Relaxed point defects in Ag2HgGeTe3S (Cm)

Each is one defect in a periodic cell, named by the atoms that it adds and removes. Nearby atoms may have rearranged, and its site needn't be the most stable one. Unless it was free, the lattice is the bulk crystal's, which may come from another functional.

Mo in place of one Ag atom (Ag11Ge6Hg6MoS6Te18, charge +2, atomic moments summing to 0.9 μB), loosely relaxed in r2SCAN+rVV10:
48
Lattice="-4.2709 -8.7653 6.0591 4.2709 -8.7653 -6.0591 8.8581 -4.3827 6.0009" pbc="T T T"
Hg 5.92 -8.96 -2.857
S 4.161 -13.144 -1.523
Te 8.07 -13.183 -1.191
Te 3.805 -8.763 -1.077
Ag 8.695 -10.68 -0.15
Ag 4.179 -15.139 -0.039
Ag 4.489 -11.255 0.045
Ag 0.104 -10.598 -0.006
Ag 4.42 -6.258 0.043
Te 10.849 -11.07 1.516
Te 6.343 -15.516 1.616
Te 1.882 -15.285 1.59
Te 10.696 -15.163 1.557
Te 2.181 -11.17 1.63
Te 2.099 -6.424 1.617
Te 2.037 -2.418 1.611
Te 6.601 -10.802 1.685
Te 6.575 -6.694 1.658
Hg 5.766 -4.365 2.933
Hg 10.702 -17.563 2.994
Hg 1.688 -8.787 3.019
Hg 5.988 -13.141 3.067
Hg 10.563 -8.587 3.139
Ge 6.126 -17.567 3.215
Ge 10.63 -13.18 3.25
Ge 6.227 -8.732 3.24
Ge 1.741 -13.158 3.252
Ge 1.723 -4.428 3.256
S 4.237 -17.524 4.401
S 8.698 -13.158 4.37
S 4.322 -8.799 4.389
S -0.119 -13.161 4.484
Te 8.371 -17.54 4.826
Te -0.423 -8.846 4.848
Te 8.356 -8.687 4.837
Te 3.827 -13.19 4.854
Ag 8.875 -11.221 5.884
Ag 4.512 -10.698 5.942
Mo 8.665 -19.852 5.989
Ag 4.514 -15.654 5.987
Ag 4.271 -6.938 5.985
Ag 0.083 -11.292 6.121
Ag 8.684 -6.189 6.072
Te 6.645 -15.123 7.573
Te 6.63 -11.15 7.593
Te 2.273 -10.823 7.676
Ge 6.33 -13.119 9.283
S 4.413 -12.927 10.709

Ta in place of one Ag atom (Ag11Ge6Hg6S6TaTe18, charge +4), loosely relaxed in r2SCAN+rVV10:
48
Lattice="-4.2709 -8.7653 6.0591 4.2709 -8.7653 -6.0591 8.8581 -4.3827 6.0009" pbc="T T T"
Hg 5.944 -9.154 -2.714
S 4.238 -13.111 -1.452
Te 8.095 -13.192 -1.185
Te 3.821 -8.637 -1.069
Ag 4.091 -15.218 -0.127
Ag 8.833 -10.739 -0.095
Ag 4.51 -11.125 0.032
Ag 0.055 -10.628 -0.014
Ag 4.39 -6.106 0.114
Te 10.641 -15.186 1.543
Te 6.238 -15.529 1.616
Te 1.81 -15.292 1.559
Te 2.171 -11.143 1.567
Te 6.558 -6.744 1.619
Te 2.068 -6.418 1.603
Te 2.014 -2.43 1.561
Te 10.853 -11.061 1.724
Te 6.647 -10.806 1.68
Hg 5.715 -4.433 2.893
Hg 5.871 -13.107 2.993
Hg 1.836 -8.77 3.046
Hg -2.091 -4.384 3
Ge 6.062 -17.591 3.171
Ge 1.702 -13.058 3.235
Ge 6.21 -8.751 3.236
Ge 10.613 -13.283 3.302
Hg 10.457 -8.333 3.318
Ge 1.771 -4.423 3.251
S 8.671 -13.199 4.345
S 4.239 -17.591 4.444
S -0.164 -13.125 4.444
S 4.308 -8.799 4.403
Te 8.382 -17.566 4.741
Te 3.767 -13.194 4.836
Te -0.318 -8.947 4.842
Te 8.263 -8.674 4.928
Ag 8.883 -11.264 5.846
Ag 4.47 -15.644 5.916
Ag 4.493 -10.711 5.909
Ta 8.553 -19.9 5.999
Ag 4.165 -6.952 6.017
Ag 8.608 -6.08 6.083
Ag 0.137 -11.401 6.224
Te 6.59 -15.109 7.532
Te 6.64 -11.1 7.542
Te 2.334 -10.876 7.695
Ge 6.549 -13.077 9.195
S 4.607 -12.912 10.622

Ta in place of one Ag atom (Ag11Ge6Hg6S6TaTe18, charge +2), loosely relaxed in r2SCAN+rVV10:
48
Lattice="-4.2709 -8.7653 6.0591 4.2709 -8.7653 -6.0591 8.8581 -4.3827 6.0009" pbc="T T T"
Hg 5.93 -9.115 -2.752
S 4.214 -13.087 -1.562
Te 8.12 -13.183 -1.204
Te 3.808 -8.702 -1.073
Ag 4.092 -15.132 -0.147
Ag 0.226 -10.658 -0.106
Ag 8.755 -10.691 -0.147
Ag 4.544 -11.213 0.026
Ag 4.459 -6.178 0.1
Te 6.245 -15.488 1.566
Te 1.902 -15.324 1.648
Te 10.617 -15.191 1.566
Te 2.238 -11.151 1.617
Te 6.645 -6.7 1.63
Te 2.124 -6.432 1.607
Te 2.111 -2.415 1.571
Te 10.805 -10.967 1.71
Te 6.645 -10.807 1.694
Hg 5.833 -4.365 2.939
Hg 1.695 -8.787 3.042
Ge 6.064 -17.575 3.102
Hg 5.982 -13.138 3.086
Ge 1.773 -13.125 3.249
Ge 6.272 -8.723 3.236
Hg 10.554 -8.326 3.179
Ge 1.788 -4.419 3.225
Ge 10.619 -13.223 3.252
S 4.242 -17.54 4.388
S 8.708 -13.151 4.384
S 4.354 -8.799 4.363
S -0.104 -13.168 4.454
Te 8.319 -17.499 4.664
Te -0.454 -8.842 4.774
Te 8.383 -8.656 4.848
Te 3.837 -13.2 4.888
Ag 8.897 -11.194 5.874
Ag 4.596 -10.684 5.914
Ag 4.608 -15.686 5.974
Ag 0.14 -11.255 6.026
Ag 4.174 -6.959 5.974
Ta 8.568 -19.729 6.105
Ag 8.669 -6.222 6.194
Te 6.784 -15.097 7.45
Te 6.672 -11.222 7.574
Te 2.308 -10.834 7.606
Hg 6.582 -8.856 8.914
Ge 6.177 -13.219 9.275
S 4.154 -12.836 10.967

Ta in place of one Ag atom (Ag11Ge6Hg6S6TaTe18), relaxed in r2SCAN+rVV10:
48
Lattice="-4.2709 -8.7653 6.0591 4.2709 -8.7653 -6.0591 8.8581 -4.3827 6.0009" pbc="T T T"
Hg 5.891 -9.247 -2.492
S 4.274 -13.064 -1.58
Te 8.194 -13.183 -1.245
Te 3.625 -8.741 -1.06
Ag 3.875 -15.191 -0.299
Ag 8.836 -10.669 -0.195
Ag 0.288 -10.57 -0.092
Ag 4.6 -11.193 0.036
Ag 4.414 -6.22 0.096
Te 6.021 -15.479 1.464
Te 10.613 -15.328 1.582
Te 2.282 -11.176 1.645
Te 2.073 -6.46 1.595
Te 2.106 -2.413 1.591
Te 10.806 -10.999 1.726
Te 6.689 -10.736 1.709
Te 6.595 -6.59 1.681
Te 1.977 -15.472 1.832
Hg 5.845 -13.144 2.882
Hg 5.938 -4.115 2.903
Hg 1.865 -8.802 3.139
Ge 10.52 -13.297 3.197
Hg 10.63 -8.368 3.197
Ge 1.849 -4.431 3.208
Ge 1.787 -13.166 3.255
Ge 6.272 -8.654 3.253
Ge 6.12 -17.269 3.499
S 8.601 -13.188 4.3
S 3.995 -17.545 4.406
S 4.38 -8.738 4.443
S -0.071 -13.134 4.508
Te -0.448 -8.913 4.651
Te 8.41 -8.603 4.847
Te 8.883 -17.674 4.878
Te 3.839 -13.169 4.875
Ag 8.871 -11.217 5.787
Ag 4.47 -15.694 5.964
Ag 4.475 -10.664 5.986
Ag 0.214 -11.203 6.117
Ag 4.08 -6.901 6.104
Ta 8.683 -19.856 6.226
Ag 8.682 -6.149 6.237
Te 6.782 -15.265 7.305
Te 6.653 -11.351 7.458
Te 2.291 -10.523 7.742
Hg 6.71 -9.054 8.909
Ge 6.156 -13.387 9.153
S 4.073 -12.849 10.959

Ta in place of one Ag atom (Ag11Ge6Hg6S6TaTe18, charge -2), loosely relaxed in r2SCAN+rVV10:
48
Lattice="-4.2709 -8.7653 6.0591 4.2709 -8.7653 -6.0591 8.8581 -4.3827 6.0009" pbc="T T T"
Hg 5.721 -9.188 -2.703
Hg 1.952 -4.051 -2.665
S 4.35 -13.03 -1.543
Te 8.227 -13.073 -1.266
Te 3.582 -8.732 -1.089
Ag 4.079 -15.18 -0.295
Ag 8.712 -10.487 -0.178
Ag 0.264 -10.702 -0.031
Ag 4.4 -6.269 0.031
Ag 4.542 -11.127 0.071
Te 1.849 -15.753 1.415
Te 2.002 -2.438 1.537
Te 6.102 -15.426 1.556
Te 10.626 -15.341 1.648
Te 10.769 -10.912 1.63
Te 6.581 -6.59 1.641
Te 2.092 -6.473 1.613
Te 2.274 -11.362 1.68
Te 6.634 -10.752 1.738
Hg -1.977 -4.741 2.948
Hg 5.993 -4.122 2.868
Hg 1.841 -8.962 2.962
Hg 5.908 -13.144 3.086
Ge 10.481 -13.234 3.159
Ge 6.267 -8.64 3.233
Ge 1.891 -4.428 3.205
Ge 1.766 -13.449 3.348
Ge 5.991 -17.245 3.614
S 3.773 -17.458 4.338
S 8.613 -13.252 4.379
S 4.347 -8.588 4.376
Te -0.453 -8.823 4.517
Te 8.877 -17.716 4.694
S -0.093 -12.987 4.709
Te 8.403 -8.688 4.799
Te 3.915 -13.036 5.009
Ag 4.458 -15.662 5.901
Ag 8.819 -11.275 5.887
Ta 8.548 -19.915 6.026
Ag 4.321 -10.442 5.973
Ag 4.136 -6.789 6.113
Ag 8.572 -6.233 6.108
Ag 0.122 -10.941 6.169
Te 6.743 -15.354 7.332
Te 6.502 -11.349 7.382
Te 2.215 -10.458 7.792
Ge 6.073 -13.418 9.105
S 3.782 -12.958 10.87

Ta in place of one Ag atom (Ag11Ge6Hg6S6TaTe18, charge -3, atomic moments summing to 0.7 μB), loosely relaxed in r2SCAN+rVV10:
48
Lattice="-4.2709 -8.7653 6.0591 4.2709 -8.7653 -6.0591 8.8581 -4.3827 6.0009" pbc="T T T"
Hg 5.637 -9.175 -2.717
S 4.36 -13.044 -1.511
Te 8.233 -13.053 -1.26
Te 3.486 -8.685 -1.136
Ag 4.149 -15.198 -0.269
Ag 8.657 -10.414 -0.211
Ag 4.501 -11.041 0.017
Ag 0.247 -10.819 -0.013
Ag 4.391 -6.267 -0.003
Te 1.819 -15.889 1.237
Te 10.799 -10.723 1.523
Te 6.136 -15.399 1.608
Te 2.276 -11.528 1.647
Te 6.57 -6.593 1.625
Te 1.927 -2.471 1.56
Te 10.622 -15.383 1.696
Te 6.603 -10.769 1.72
Te 2.141 -6.521 1.653
Hg 5.944 -4.115 2.815
Hg 2.023 -9.115 2.941
Hg -1.919 -4.753 2.917
Ge 10.302 -13.163 3.097
Hg 5.984 -13.152 3.223
Ge 6.304 -8.653 3.215
Ge 1.891 -4.467 3.228
Ge 1.754 -13.592 3.396
Hg -2.209 -12.765 3.425
Ge 5.955 -17.231 3.649
S 3.7 -17.384 4.298
S 4.401 -8.606 4.393
S 8.515 -13.297 4.506
Te -0.274 -8.813 4.469
Te 8.882 -17.72 4.601
S -0.054 -12.914 4.782
Te 8.446 -8.698 4.768
Te 3.891 -12.988 5.029
Ta 8.503 -19.931 5.914
Ag 4.458 -15.62 5.893
Ag 8.899 -11.252 5.897
Ag 4.37 -10.409 6.069
Ag 4.159 -6.789 6.124
Ag 8.492 -6.237 6.083
Ag 0.035 -10.859 6.264
Te 6.713 -15.287 7.37
Te 6.568 -11.386 7.401
Te 2.195 -10.427 7.806
Ge 6.171 -13.374 9.204
S 3.666 -12.987 10.809

Ta in place of one Ag atom (Ag11Ge6Hg6S6TaTe18, charge -1, atomic moments summing to 0.7 μB), loosely relaxed in r2SCAN+rVV10:
48
Lattice="-4.2709 -8.7653 6.0591 4.2709 -8.7653 -6.0591 8.8581 -4.3827 6.0009" pbc="T T T"
Hg 5.824 -9.164 -2.567
S 4.298 -13.056 -1.584
Te 8.207 -13.189 -1.234
Te 3.592 -8.767 -1.042
Ag 3.918 -15.176 -0.299
Ag 8.778 -10.655 -0.21
Ag 4.604 -11.2 0.043
Ag 0.296 -10.588 -0.027
Ag 4.433 -6.276 0.062
Te 6.048 -15.494 1.483
Te 10.645 -15.343 1.629
Te 2.089 -6.443 1.604
Te 2.09 -2.397 1.595
Te 2.307 -11.179 1.689
Te 10.806 -10.961 1.65
Te 6.677 -10.74 1.725
Te 6.61 -6.595 1.677
Te 1.968 -15.47 1.795
Hg 5.882 -13.172 2.929
Hg 5.988 -4.116 2.934
Hg 1.824 -8.794 3.094
Ge 10.509 -13.256 3.166
Hg 10.667 -8.442 3.188
Ge 1.869 -4.414 3.218
Ge 1.771 -13.193 3.29
Ge 6.275 -8.649 3.264
Ge 6.093 -17.271 3.557
S 8.611 -13.226 4.326
S 3.932 -17.541 4.386
S 4.37 -8.707 4.428
S -0.077 -13.105 4.571
Te -0.471 -8.889 4.617
Te 8.939 -17.641 4.837
Te 8.422 -8.616 4.831
Te 3.85 -13.134 4.898
Ag 8.899 -11.228 5.775
Ag 4.463 -15.686 5.923
Ag 4.471 -10.607 5.995
Ag 0.193 -11.132 6.145
Ag 4.13 -6.907 6.143
Ta 8.715 -19.843 6.184
Ag 8.664 -6.176 6.21
Te 6.767 -15.332 7.303
Te 6.658 -11.377 7.422
Te 2.291 -10.507 7.756
Hg 6.685 -9.118 8.922
Ge 6.11 -13.419 9.112
S 4.027 -12.869 10.962

Ta in place of one Ag atom (Ag11Ge6Hg6S6TaTe18, charge +1, atomic moments summing to 0.7 μB), loosely relaxed in r2SCAN+rVV10:
48
Lattice="-4.2709 -8.7653 6.0591 4.2709 -8.7653 -6.0591 8.8581 -4.3827 6.0009" pbc="T T T"
Hg 5.942 -9.104 -2.716
S 4.207 -13.099 -1.579
Te 8.114 -13.189 -1.224
Te 3.79 -8.729 -1.073
Ag 4.047 -15.139 -0.156
Ag 8.703 -10.675 -0.21
Ag 0.287 -10.713 -0.081
Ag 4.569 -11.227 0.007
Ag 4.473 -6.223 0.069
Te 6.224 -15.473 1.543
Te 10.652 -15.193 1.587
Te 6.649 -6.684 1.646
Te 2.127 -6.43 1.593
Te 2.115 -2.396 1.577
Te 1.884 -15.333 1.681
Te 2.301 -11.148 1.655
Te 10.731 -10.914 1.674
Te 6.642 -10.794 1.701
Hg 5.879 -4.32 2.957
Ge 6.093 -17.534 3.123
Hg 6.053 -13.147 3.119
Hg 1.722 -8.775 3.052
Ge 10.579 -13.176 3.237
Hg 10.552 -8.356 3.172
Ge 1.779 -4.418 3.208
Ge 1.784 -13.128 3.264
Ge 6.283 -8.711 3.254
S 4.231 -17.498 4.366
S 8.684 -13.193 4.421
S 4.365 -8.769 4.383
S -0.092 -13.161 4.476
Te 8.397 -17.542 4.627
Te -0.455 -8.836 4.719
Te 3.863 -13.206 4.879
Te 8.389 -8.639 4.866
Ag 8.873 -11.203 5.884
Ag 4.584 -10.693 5.893
Ag 4.604 -15.682 5.998
Ag 0.134 -11.214 6.009
Ag 4.204 -6.937 6.019
Ta 8.57 -19.728 6.156
Ag 8.694 -6.184 6.184
Te 6.824 -15.169 7.426
Te 6.647 -11.276 7.555
Te 2.299 -10.79 7.602
Hg 6.548 -8.906 8.865
Ge 6.117 -13.309 9.252
S 4.015 -12.798 11.005

Ta in place of one Ag atom (Ag11Ge6Hg6S6TaTe18, charge +3, atomic moments summing to 0.7 μB), relaxed in r2SCAN+rVV10:
48
Lattice="-4.2709 -8.7653 6.0591 4.2709 -8.7653 -6.0591 8.8581 -4.3827 6.0009" pbc="T T T"
Hg 5.959 -9.124 -2.709
S 4.206 -13.118 -1.477
Te 8.078 -13.202 -1.188
Te 3.811 -8.675 -1.066
Ag 4.096 -15.18 -0.069
Ag 8.775 -10.739 -0.124
Ag 4.514 -11.165 0.038
Ag 0.07 -10.597 -0.026
Ag 4.381 -6.137 0.114
Te 10.665 -15.161 1.535
Te 6.272 -15.523 1.611
Te 2.17 -11.154 1.573
Te 10.86 -11.044 1.648
Te 6.556 -6.726 1.638
Te 2.064 -6.435 1.616
Te 2.017 -2.429 1.586
Te 1.859 -15.331 1.653
Te 6.635 -10.809 1.689
Hg 5.728 -4.398 2.908
Hg 10.93 -17.518 2.954
Hg 5.892 -13.128 3.013
Hg 1.779 -8.801 3.046
Ge 6.091 -17.585 3.186
Ge 1.715 -13.101 3.226
Ge 6.219 -8.747 3.243
Ge 1.748 -4.433 3.248
Ge 10.634 -13.23 3.266
Hg 10.514 -8.403 3.256
S 8.694 -13.17 4.333
S 4.246 -17.569 4.438
S 4.315 -8.807 4.401
S -0.151 -13.143 4.45
Te 8.381 -17.553 4.747
Te 3.781 -13.212 4.846
Te -0.364 -8.894 4.851
Te 8.309 -8.67 4.889
Ag 8.873 -11.247 5.856
Ag 4.497 -10.732 5.907
Ta 8.629 -19.9 6.004
Ag 4.484 -15.664 5.966
Ag 4.202 -6.956 6.006
Ag 8.646 -6.107 6.071
Ag 0.104 -11.362 6.175
Te 6.616 -15.093 7.545
Te 6.634 -11.094 7.556
Te 2.298 -10.849 7.672
Ge 6.475 -13.072 9.223
S 4.52 -12.931 10.587

Ta in place of one Ag atom (Ag11Ge6Hg6S6TaTe18, charge -4), loosely relaxed in r2SCAN+rVV10:
48
Lattice="-4.2709 -8.7653 6.0591 4.2709 -8.7653 -6.0591 8.8581 -4.3827 6.0009" pbc="T T T"
Hg 5.6 -9.183 -2.726
S 4.499 -13.009 -1.452
Te 3.305 -8.528 -1.382
Te 8.315 -13.04 -1.268
Ag 4.209 -15.18 -0.239
Ag 4.447 -10.737 -0.161
Ag 8.601 -10.364 -0.122
Ag 0.123 -6.932 -0.137
Ag 4.334 -6.299 -0.015
Ag 0.187 -11.22 0.1
Te 1.86 -15.974 1.099
Te 10.938 -10.413 1.409
Te 1.815 -2.518 1.534
Te 2.4 -11.783 1.573
Te 6.564 -6.666 1.574
Te 10.609 -15.351 1.717
Te 6.129 -15.349 1.709
Te 6.516 -10.871 1.702
Te 2.166 -6.61 1.716
Hg 5.986 -4.152 2.703
Ge 9.93 -13.042 2.915
Hg -1.647 -4.621 2.892
Hg 2.299 -9.431 2.966
Ge 6.374 -8.73 3.176
Ge 1.995 -4.503 3.226
Ge 1.883 -13.74 3.479
Hg -1.981 -12.636 3.499
Hg 6.2 -13.233 3.564
Ge 5.929 -17.231 3.707
Te 8.923 -17.758 4.304
S 3.648 -17.344 4.314
Te -0.001 -8.747 4.381
S 4.476 -8.614 4.389
S 8.527 -13.511 4.729
Te 8.545 -8.775 4.671
S 0.128 -12.874 4.854
Te 3.929 -12.951 5.133
Ta 8.533 -19.875 5.792
Ag 8.355 -6.324 5.948
Ag 4.541 -15.643 5.956
Ag 4.337 -10.31 6.205
Ag 4.124 -6.808 6.17
Ag -0.157 -10.706 6.263
Te 6.654 -11.208 7.401
Te 6.694 -15.122 7.543
Te 2.073 -10.391 7.776
Ge 6.355 -13.082 9.322
S 3.554 -12.991 10.812

Ni in place of one Ag atom (Ag11Ge6Hg6NiS6Te18, charge +1, atomic moments summing to 1.7 μB), relaxed in r2SCAN+rVV10:
48
Lattice="-4.2709 -8.7653 6.0591 4.2709 -8.7653 -6.0591 8.8581 -4.3827 6.0009" pbc="T T T"
Hg 5.899 -8.795 -3.041
S 4.2 -13.17 -1.564
Te 8.145 -13.17 -1.169
Te 3.836 -8.761 -1.156
Ag 8.743 -10.653 -0.08
Ag 4.423 -11.268 0.002
Ag 4.398 -6.258 -0.004
Ag 4.289 -15.068 0.054
Te 1.857 -15.195 1.459
Te 10.826 -15.208 1.608
Te 2.13 -11.128 1.62
Te 10.9 -11.107 1.562
Te 6.549 -10.79 1.647
Te 2.117 -6.408 1.624
Te 2.084 -2.384 1.615
Te 6.462 -15.537 1.669
Te 6.528 -6.717 1.655
Hg 5.999 -13.135 3.048
Hg 1.636 -8.763 3.037
Hg 10.429 -8.722 3.006
Hg 10.445 -17.554 3.102
Hg 6.011 -4.378 3.095
Ge 1.733 -13.174 3.194
Ge 10.616 -13.178 3.234
Ge 6.177 -17.598 3.252
Ge 6.199 -8.752 3.257
Ge 1.789 -4.399 3.265
S 4.274 -17.537 4.402
S -0.116 -13.17 4.429
S 8.71 -13.135 4.388
S 4.301 -8.789 4.416
Te 3.822 -13.219 4.811
Te 8.319 -8.701 4.848
Te 8.292 -17.642 4.938
Te -0.451 -8.778 4.885
Ni 8.613 -19.987 6.026
Ag 4.484 -15.678 6.015
Ag 8.871 -15.046 5.957
Ag 0.074 -11.292 6.025
Ag 8.844 -11.227 5.966
Ag 4.449 -10.714 5.958
Ag 4.409 -6.909 6.015
Ag 8.769 -6.173 5.99
Te 6.597 -15.12 7.649
Te 6.588 -11.098 7.63
Te 2.219 -10.836 7.665
Ge 6.323 -13.082 9.293
S 4.475 -12.902 10.615

Ni in place of one Ag atom (Ag11Ge6Hg6NiS6Te18, charge +3), loosely relaxed in r2SCAN+rVV10:
48
Lattice="-4.2709 -8.7653 6.0591 4.2709 -8.7653 -6.0591 8.8581 -4.3827 6.0009" pbc="T T T"
Hg 5.876 -8.799 -3.052
S 4.18 -13.153 -1.573
Te 8.177 -13.161 -1.163
Te 3.844 -8.753 -1.138
Ag 4.4 -11.261 0
Ag 8.765 -10.634 -0.047
Ag 4.396 -6.23 -0.005
Ag 4.297 -15.03 0.05
Te 1.843 -15.179 1.433
Te 10.952 -11.169 1.495
Te 10.816 -15.211 1.614
Te 2.112 -11.15 1.617
Te 6.535 -10.787 1.63
Te 6.515 -6.738 1.632
Te 2.109 -6.4 1.615
Te 2.074 -2.392 1.608
Te 6.451 -15.553 1.659
Hg 10.395 -8.783 2.938
Hg 5.985 -13.141 3.031
Hg 1.63 -8.761 3.033
Hg 10.418 -17.566 3.089
Hg 6.022 -4.39 3.07
Ge 1.749 -13.189 3.236
Ge 6.205 -17.605 3.303
Ge 10.608 -13.174 3.254
Ge 6.21 -8.754 3.276
Ge 1.796 -4.4 3.287
S 4.264 -17.548 4.396
S -0.14 -13.166 4.417
S 8.681 -13.162 4.39
S 4.287 -8.771 4.403
Te 3.862 -13.196 4.836
Te 8.349 -8.714 4.846
Te -0.457 -8.76 4.896
Te 8.353 -17.704 4.965
Ni 8.682 -20 6.017
Ag 4.499 -15.688 6.001
Ag 8.861 -15.062 5.958
Ag 0.075 -11.292 5.999
Ag 8.822 -11.268 5.974
Ag 4.434 -10.666 5.976
Ag 4.427 -6.909 6.022
Ag 8.773 -6.153 5.99
Te 6.554 -11.118 7.637
Te 6.592 -15.127 7.652
Te 2.191 -10.81 7.653
Ge 6.265 -13.088 9.334
S 4.389 -12.875 10.633

Ni in place of one Ag atom (Ag11Ge6Hg6NiS6Te18, charge -1), loosely relaxed in r2SCAN+rVV10:
48
Lattice="-4.2709 -8.7653 6.0591 4.2709 -8.7653 -6.0591 8.8581 -4.3827 6.0009" pbc="T T T"
Hg 5.907 -8.721 -3.063
S 4.191 -13.141 -1.607
Te 8.161 -13.139 -1.185
Te 3.782 -8.758 -1.213
Ag 8.77 -10.621 -0.08
Ag 4.252 -15.03 0.001
Ag 4.387 -11.226 -0.036
Ag 4.369 -6.27 -0.024
Te 1.852 -15.182 1.383
Te 10.973 -11.15 1.445
Te 6.418 -15.506 1.624
Te 10.811 -15.215 1.618
Te 2.105 -11.128 1.615
Te 6.523 -10.771 1.609
Te 2.094 -6.431 1.626
Te 2.08 -2.373 1.62
Te 6.486 -6.697 1.658
Hg 10.377 -8.844 2.899
Hg 10.352 -17.537 3.094
Hg 6.07 -13.118 3.085
Hg 1.577 -8.791 3.051
Ge 1.767 -13.214 3.177
Ge 10.522 -13.117 3.172
Ge 6.171 -8.755 3.238
Ge 1.797 -4.394 3.249
Hg 6.183 -4.335 3.214
Ge 6.19 -17.536 3.275
S 4.249 -17.509 4.382
S -0.105 -13.174 4.397
S 8.646 -13.149 4.429
S 4.281 -8.779 4.416
Te 3.868 -13.187 4.825
Te 8.299 -8.737 4.802
Te 8.281 -17.703 4.948
Te -0.522 -8.771 4.89
Ag 8.82 -15.125 5.92
Ni 8.694 -19.923 6
Ag 4.461 -15.671 6.037
Ag 0.069 -11.294 5.993
Ag 8.78 -11.233 6.004
Ag 4.447 -10.685 5.998
Ag 4.392 -6.886 6.02
Ag 8.782 -6.226 5.98
Te 6.582 -15.156 7.674
Te 6.544 -11.123 7.704
Te 2.181 -10.782 7.666
Ge 6.161 -13.129 9.352
S 4.359 -12.865 10.755

Ni in place of one Ag atom (Ag11Ge6Hg6NiS6Te18, atomic moments summing to 0.9 μB), loosely relaxed in r2SCAN+rVV10:
48
Lattice="-4.2709 -8.7653 6.0591 4.2709 -8.7653 -6.0591 8.8581 -4.3827 6.0009" pbc="T T T"
Hg 5.887 -8.752 -3.068
S 4.211 -13.162 -1.57
Te 8.148 -13.148 -1.189
Te 3.803 -8.772 -1.191
Ag 8.786 -10.645 -0.056
Ag 4.338 -15.056 0.033
Ag 4.413 -11.249 -0.002
Ag 4.371 -6.273 -0.026
Te 1.935 -15.16 1.435
Te 10.951 -11.167 1.513
Te 10.817 -15.231 1.618
Te 2.133 -11.135 1.631
Te 6.55 -10.799 1.637
Te 6.496 -6.726 1.636
Te 2.102 -6.431 1.623
Te 2.079 -2.379 1.615
Te 6.494 -15.553 1.684
Hg 10.388 -8.822 2.918
Hg 1.598 -8.782 3.046
Hg 10.451 -17.559 3.101
Hg 6.032 -13.144 3.066
Hg 6.062 -4.375 3.11
Ge 1.773 -13.187 3.213
Ge 10.569 -13.165 3.194
Ge 6.185 -8.765 3.241
Ge 1.792 -4.405 3.247
Ge 6.195 -17.609 3.278
S 4.27 -17.545 4.397
S -0.102 -13.174 4.411
S 8.687 -13.159 4.413
S 4.29 -8.791 4.409
Te 3.865 -13.201 4.837
Te 8.321 -8.698 4.81
Te 8.34 -17.706 4.927
Te -0.506 -8.773 4.891
Ag 8.868 -15.105 5.94
Ag 8.822 -11.218 5.947
Ni 8.739 -20.011 6
Ag 4.489 -15.697 6.03
Ag 0.066 -11.292 6
Ag 4.472 -10.691 5.988
Ag 4.416 -6.894 5.992
Ag 8.77 -6.161 5.995
Te 2.205 -10.818 7.645
Te 6.606 -15.15 7.667
Te 6.59 -11.112 7.661
Ge 6.23 -13.105 9.308
S 4.364 -12.88 10.639

Ni in place of one Ag atom (Ag11Ge6Hg6NiS6Te18, charge +2, atomic moments summing to 1 μB), relaxed in r2SCAN+rVV10:
48
Lattice="-4.2709 -8.7653 6.0591 4.2709 -8.7653 -6.0591 8.8581 -4.3827 6.0009" pbc="T T T"
Hg 5.898 -8.809 -3.049
S 4.185 -13.177 -1.571
Te 8.16 -13.178 -1.182
Te 3.855 -8.767 -1.146
Ag 8.741 -10.661 -0.089
Ag 4.294 -15.064 0.043
Ag 4.422 -11.285 -0.008
Ag 4.396 -6.249 -0.02
Te 1.867 -15.206 1.466
Te 10.827 -15.215 1.604
Te 2.133 -11.137 1.618
Te 10.903 -11.116 1.554
Te 6.542 -10.8 1.634
Te 6.52 -6.733 1.629
Te 2.118 -6.409 1.625
Te 2.086 -2.392 1.61
Te 6.461 -15.55 1.652
Hg 5.996 -13.151 3.031
Hg 1.632 -8.769 3.022
Hg 10.401 -8.734 2.983
Hg 10.43 -17.566 3.088
Hg 6.012 -4.391 3.068
Ge 1.729 -13.184 3.196
Ge 10.623 -13.183 3.237
Ge 6.207 -17.603 3.263
Ge 6.223 -8.761 3.265
Ge 1.786 -4.402 3.269
S 4.293 -17.541 4.398
S -0.137 -13.174 4.417
S 8.712 -13.138 4.382
S 4.317 -8.792 4.409
Te 3.83 -13.223 4.809
Te 8.307 -17.643 4.95
Te -0.438 -8.78 4.889
Te 8.328 -8.705 4.859
Ni 8.627 -19.995 6.024
Ag 4.489 -15.686 6.011
Ag 8.874 -15.042 5.955
Ag 0.067 -11.304 6.006
Ag 8.849 -11.238 5.963
Ag 4.439 -10.712 5.958
Ag 4.41 -6.918 6.01
Ag 8.768 -6.174 5.991
Te 6.598 -15.125 7.644
Te 6.584 -11.109 7.62
Te 2.207 -10.834 7.648
Ge 6.323 -13.091 9.296
S 4.469 -12.914 10.609

Ti in place of one Ag atom (Ag11Ge6Hg6S6Te18Ti, charge +3), loosely relaxed in r2SCAN+rVV10:
48
Lattice="-4.2709 -8.7653 6.0591 4.2709 -8.7653 -6.0591 8.8581 -4.3827 6.0009" pbc="T T T"
Hg 5.924 -9.024 -2.821
S 4.171 -13.123 -1.482
Te 8.051 -13.169 -1.175
Te 3.81 -8.681 -1.074
Ag 4.128 -15.165 -0.051
Ag 8.837 -10.724 -0.062
Ag 4.483 -11.172 0.027
Ag 0.044 -10.634 -0.038
Ag 4.397 -6.163 0.081
Te 10.7 -15.163 1.539
Te 6.317 -15.545 1.615
Te 1.832 -15.273 1.576
Te 2.153 -11.152 1.575
Te 6.563 -6.732 1.636
Te 2.08 -6.406 1.621
Te 2.015 -2.417 1.586
Te 10.879 -11.051 1.718
Te 6.618 -10.788 1.659
Hg 5.707 -4.411 2.905
Hg 10.809 -17.54 3.001
Hg 5.909 -13.12 2.979
Hg 1.801 -8.779 3.033
Ge 6.096 -17.603 3.19
Ge 1.711 -13.096 3.227
Ge 6.208 -8.746 3.243
Ge 10.618 -13.242 3.286
Hg 10.481 -8.451 3.266
Ge 1.716 -4.412 3.264
S 4.253 -17.6 4.437
S 8.682 -13.165 4.35
S 4.309 -8.801 4.41
S -0.137 -13.125 4.463
Te 8.368 -17.571 4.765
Te 3.791 -13.211 4.814
Te -0.329 -8.889 4.857
Te 8.28 -8.684 4.911
Ag 4.48 -15.664 5.938
Ag 8.885 -11.255 5.888
Ag 4.507 -10.737 5.9
Ti 8.587 -19.938 5.994
Ag 4.246 -6.924 5.998
Ag 8.662 -6.093 6.038
Ag 0.119 -11.339 6.195
Te 6.6 -15.129 7.564
Te 6.636 -11.117 7.57
Te 2.328 -10.866 7.691
Ge 6.505 -13.096 9.232
S 4.598 -12.938 10.573
